Relaxed crystal structures

Th3PbC2 (P63/mmc), relaxed in r2SCAN:
{"group": "P6_3/mmc", "cell": {"a": 3.792, "c": 22.85}, "sites": [["Th", "2a", 0, 0, 0], ["Th", "4f", "1/3", "2/3", 0.1294], ["Pb", "2b", 0, 0, 0.25], ["C", "4f", "1/3", "2/3", 0.5733]]}

Th2Cu2Pb (Cmmm), relaxed in r2SCAN:
{"group": "Cmmm", "cell": {"a": 4.446, "b": 14.174, "c": 3.733}, "sites": [["Th", "4i", 0, 0.135, 0], ["Cu", "4j", 0, 0.2956, 0.5], ["Pb", "2c", 0.5, 0, 0.5]]}

Th2Cu2Pb (P4/mbm), relaxed in r2SCAN:
{"group": "P4/mbm", "cell": {"a": 7.326, "c": 4.356}, "sites": [["Th", "4h", 0.1684, 0.6684, 0.5], ["Cu", "4g", 0.3797, 0.8797, 0], ["Pb", "2a", 0, 0, 0]]}

Th2PbC2 (C2/c), relaxed in r2SCAN:
{"group": "C2/c", "cell": {"a": 16.376, "b": 4.222, "c": 6.58, "beta": 98.82}, "sites": [["Th", "8f", 0.1585, 0.2018, 0.1583], ["C", "8f", 0.2248, 0.368, 0.5315], ["Pb", "4e", 0, 0.6873, 0.25]]}

Th2C2Sb (C2/m), relaxed in r2SCAN:
{"group": "C2/m", "cell": {"a": 7.697, "b": 4.039, "c": 7.672, "beta": 112.64}, "sites": [["Th", "4i", 0.7828, 0, 0.2994], ["C", "4i", 0.5676, 0, 0.4627], ["Sb", "2a", 0, 0, 0]]}

Th4Ni2C5 (P2/m), relaxed in r2SCAN:
{"group": "P2/m", "cell": {"a": 3.79, "b": 3.791, "c": 12.177, "beta": 88.94}, "sites": [["Th", "1a", 0, 0, 0], ["Th", "1g", 0.5, 0, 0.5], ["Th", "2n", 0.0226, 0.5, 0.2835], ["Ni", "2n", 0.5317, 0.5, 0.1035], ["C", "1f", 0, 0.5, 0.5], ["C", "2m", 0.5701, 0, 0.1776], ["C", "2m", 0.506, 0, 0.2928]]}
